Relaxed structures: Pnma Cd2GeAs4(100) on P63/mmc MoTe2(0001)

1 cell of Cd2GeAs4(100) on 8 of MoTe2(0001), with [010] along [11-20]; the film is strained by −3.5% and −4.4% in the plane and +4.2% along its normal. The learned potential PET-MAD placed the film on the substrate, for up to three pairs of terminations. DFT then relaxed up to 6 Å on each side of the interface, with the rest of the substrate held and the rest of the film rigid, and the same atoms of each slab alone.

The interface (56 As, 28 Cd, 14 Ge, 32 Mo and 64 Te atoms), relaxed in r2SCAN+rVV10:
194
Lattice="7.0916 0 0 0 12.2831 0 0 0 67.2" pbc="T T F"
Te 1.768 1.024 7.524
Te 5.314 1.024 7.524
Te 3.541 4.094 7.524
Te 7.087 4.094 7.524
Te 1.768 7.165 7.524
Te 5.314 7.165 7.524
Te 3.541 10.236 7.524
Te 7.087 10.236 7.524
Mo 3.539 2.048 9.313
Mo 7.085 2.048 9.313
Mo 1.766 5.119 9.313
Mo 5.312 5.119 9.313
Mo 3.539 8.19 9.313
Mo 7.085 8.19 9.313
Mo 1.766 11.26 9.313
Mo 5.312 11.26 9.313
Te 1.767 1.024 11.107
Te 5.313 1.024 11.107
Te 3.54 4.094 11.107
Te 7.086 4.094 11.107
Te 1.767 7.165 11.107
Te 5.313 7.165 11.107
Te 3.54 10.236 11.107
Te 7.086 10.236 11.107
Te 0 2.047 14.585
Te 3.546 2.047 14.585
Te 1.773 5.118 14.585
Te 5.319 5.118 14.585
Te 0 8.189 14.585
Te 3.546 8.189 14.585
Te 1.773 11.259 14.585
Te 5.319 11.259 14.585
Mo 1.773 1.024 16.381
Mo 5.319 1.024 16.381
Mo 0 4.094 16.381
Mo 3.546 4.094 16.381
Mo 1.773 7.165 16.381
Mo 5.319 7.165 16.381
Mo 0 10.236 16.381
Mo 3.546 10.236 16.381
Te 0 2.047 18.176
Te 3.546 2.047 18.176
Te 1.773 5.118 18.176
Te 5.319 5.118 18.176
Te 0 8.189 18.176
Te 3.546 8.189 18.176
Te 1.773 11.259 18.176
Te 5.319 11.259 18.176
Te 1.773 1.024 21.705
Te 5.319 1.024 21.705
Te 0 4.094 21.705
Te 3.546 4.094 21.705
Te 1.773 7.165 21.705
Te 5.319 7.165 21.705
Te 0 10.236 21.705
Te 3.546 10.236 21.705
Mo 0 2.047 23.5
Mo 3.546 2.047 23.5
Mo 1.773 5.118 23.5
Mo 5.319 5.118 23.5
Mo 0 8.189 23.5
Mo 3.546 8.189 23.5
Mo 1.773 11.259 23.5
Mo 5.319 11.259 23.5
Te 1.773 1.024 25.296
Te 5.319 1.024 25.296
Te 0 4.094 25.296
Te 3.546 4.094 25.296
Te 1.773 7.165 25.296
Te 5.319 7.165 25.296
Te 0 10.236 25.296
Te 3.546 10.236 25.296
Te 0.032 2.046 28.749
Te 3.574 2.046 28.75
Te 1.803 5.12 28.794
Te 5.349 5.111 28.783
Te 0.032 8.174 28.802
Te 3.575 8.174 28.802
Te 1.803 11.235 28.791
Te 5.348 11.211 28.772
Mo 1.803 1.024 30.548
Mo 5.35 0.991 30.514
Mo 0.029 4.077 30.576
Mo 3.578 4.077 30.576
Mo 5.35 7.142 30.594
Mo 1.803 7.162 30.602
Mo 0.028 10.222 30.598
Mo 3.578 10.223 30.598
Te 0.004 2.007 32.324
Te 3.604 2.007 32.322
Te 1.804 5.095 32.371
Te 5.35 5.087 32.375
Te 0.017 8.173 32.384
Te 3.591 8.173 32.383
Te 1.803 11.291 32.364
Te 5.35 11.257 32.37
As 1.818 2.945 35.084
Ge 5.363 9.491 35.137
As 1.817 9.417 35.243
As 3.653 6.183 35.468
As 7.074 6.184 35.469
Cd 0.363 0.807 35.633
Cd 3.277 0.81 35.633
As 0.056 10.63 36.333
As 3.578 10.631 36.331
Ge 1.818 7.335 36.525
As 5.363 7.409 36.556
Cd 0.05 3.926 36.841
Cd 3.59 3.925 36.84
As 5.367 1.89 36.875
As 1.823 7.897 38.902
Cd 3.444 10.021 38.948
As 1.823 1.357 38.951
Cd 0.197 10.019 38.95
Ge 5.368 1.286 39.185
As 3.695 4.528 39.436
As 7.042 4.532 39.436
As 0.14 0.107 40.116
As 3.505 0.108 40.118
Ge 1.821 3.355 40.369
As 5.37 3.268 40.608
Cd 3.727 6.871 40.562
Cd 7.007 6.878 40.561
As 5.364 8.95 40.575
Cd 0.185 0.733 42.74
Cd 3.465 0.74 42.743
As 1.821 2.81 42.726
As 1.825 9.41 42.698
Ge 5.368 9.498 42.931
As 3.685 6.248 43.183
As 7.05 6.251 43.183
As 0.141 10.67 43.884
As 3.507 10.677 43.882
Ge 1.823 7.426 44.13
As 5.374 1.829 44.344
Cd 3.731 3.905 44.33
Cd 7.009 3.908 44.332
As 5.365 7.515 44.364
As 1.823 1.373 46.467
As 1.824 7.971 46.489
Cd 0.181 10.043 46.506
Cd 3.46 10.048 46.502
Ge 5.369 1.288 46.704
As 3.686 4.526 46.953
As 7.05 4.532 46.954
As 0.14 0.107 47.646
As 3.505 0.108 47.649
Ge 1.821 3.355 47.899
As 5.37 3.268 48.139
Cd 3.727 6.871 48.092
Cd 7.007 6.878 48.092
As 5.364 8.95 48.106
As 1.825 9.41 50.228
Cd 0.185 0.733 50.271
Cd 3.465 0.74 50.273
As 1.821 2.81 50.257
Ge 5.368 9.498 50.462
As 3.685 6.248 50.714
As 7.05 6.251 50.714
As 0.141 10.67 51.414
As 3.507 10.677 51.412
Ge 1.823 7.426 51.66
As 5.374 1.829 51.875
Cd 3.731 3.905 51.86
Cd 7.009 3.908 51.862
As 5.365 7.515 51.894
As 1.823 1.373 53.998
As 1.824 7.971 54.02
Cd 0.181 10.043 54.037
Cd 3.46 10.048 54.032
Ge 5.369 1.288 54.234
As 3.686 4.526 54.483
As 7.05 4.532 54.484
As 0.133 0.115 55.187
As 3.513 0.116 55.191
Ge 1.822 3.337 55.401
As 5.37 3.278 55.642
Cd 3.713 6.899 55.668
Cd 7.019 6.904 55.669
As 5.365 8.994 55.672
As 1.821 2.661 57.674
As 1.82 9.476 57.821
Cd 3.7 0.725 57.871
Cd 7.034 0.729 57.865
Ge 5.365 9.584 58.072
As 0.113 6.363 58.249
As 3.529 6.361 58.248
Cd 3.889 3.854 58.827
Cd 6.844 3.855 58.826
As 0.147 10.675 59.066
As 3.493 10.671 59.071
As 5.366 7.478 59.336
Ge 1.823 7.593 59.554
As 5.371 1.88 59.718

The strained slab of Pnma Cd2GeAs4(100) alone (56 As, 28 Cd and 14 Ge atoms), relaxed in r2SCAN+rVV10:
98
Lattice="7.0916 0 0 0 12.2831 0 0 0 38.4" pbc="T T F"
As 1.829 2.643 6.753
Ge 5.375 9.164 6.877
As 1.829 9.345 7.079
As 3.728 6.246 7.455
As 7.021 6.246 7.455
Cd 0.35 0.665 7.726
Cd 3.309 0.666 7.726
As 3.679 10.393 8.206
As 7.071 10.393 8.207
Ge 1.829 7.281 8.491
Cd 0.244 3.816 8.654
Cd 3.415 3.816 8.654
As 5.375 1.902 8.808
As 5.375 7.207 8.864
As 1.831 7.876 10.843
Cd 0.197 9.986 10.845
Cd 3.459 9.989 10.844
As 1.831 1.312 10.862
Ge 5.376 1.256 11.098
As 3.7 4.475 11.301
As 7.053 4.479 11.3
As 0.148 0.068 12.016
As 3.513 0.068 12.019
Ge 1.829 3.315 12.27
As 5.378 3.228 12.509
Cd 3.735 6.831 12.463
Cd 7.014 6.838 12.462
As 5.372 8.91 12.476
Cd 0.193 0.693 14.641
Cd 3.473 0.7 14.644
As 1.829 2.77 14.627
As 1.833 9.37 14.599
Ge 5.376 9.458 14.832
As 3.692 6.208 15.084
As 7.058 6.211 15.084
As 0.149 10.63 15.784
As 3.515 10.637 15.782
Ge 1.83 7.386 16.03
As 5.381 1.79 16.245
Cd 3.739 3.865 16.23
Cd 7.017 3.868 16.233
As 5.373 7.475 16.265
As 1.83 1.333 18.368
As 1.832 7.932 18.39
Cd 0.189 10.004 18.407
Cd 3.468 10.008 18.403
Ge 5.377 1.248 18.605
As 3.693 4.486 18.854
As 7.058 4.492 18.854
As 0.148 0.068 19.547
As 3.513 0.068 19.549
Ge 1.829 3.315 19.8
As 5.378 3.228 20.04
Cd 3.735 6.831 19.993
Cd 7.014 6.838 19.992
As 5.372 8.91 20.007
As 1.833 9.37 22.129
Cd 0.193 0.693 22.172
Cd 3.473 0.7 22.174
As 1.829 2.77 22.158
Ge 5.376 9.458 22.363
As 3.692 6.208 22.615
As 7.058 6.211 22.614
As 0.149 10.63 23.315
As 3.515 10.637 23.313
Ge 1.83 7.386 23.561
As 5.381 1.79 23.776
Cd 3.739 3.865 23.761
Cd 7.017 3.868 23.763
As 5.373 7.475 23.795
As 1.83 1.333 25.898
As 1.832 7.932 25.92
Cd 0.189 10.004 25.938
Cd 3.468 10.008 25.933
Ge 5.377 1.248 26.135
As 3.693 4.486 26.384
As 7.058 4.492 26.385
As 0.14 0.075 27.088
As 3.521 0.076 27.091
Ge 1.829 3.297 27.302
As 5.378 3.238 27.543
Cd 3.721 6.859 27.569
Cd 7.026 6.864 27.57
As 5.372 8.954 27.573
As 1.829 2.621 29.574
As 1.827 9.436 29.722
Cd 3.708 0.685 29.771
Cd 7.042 0.689 29.766
Ge 5.373 9.544 29.973
As 3.536 6.321 30.149
As 0.121 6.323 30.15
Cd 3.896 3.814 30.728
Cd 6.852 3.815 30.727
As 0.155 10.635 30.967
As 3.501 10.631 30.972
As 5.374 7.438 31.236
Ge 1.831 7.553 31.455
As 5.379 1.84 31.619
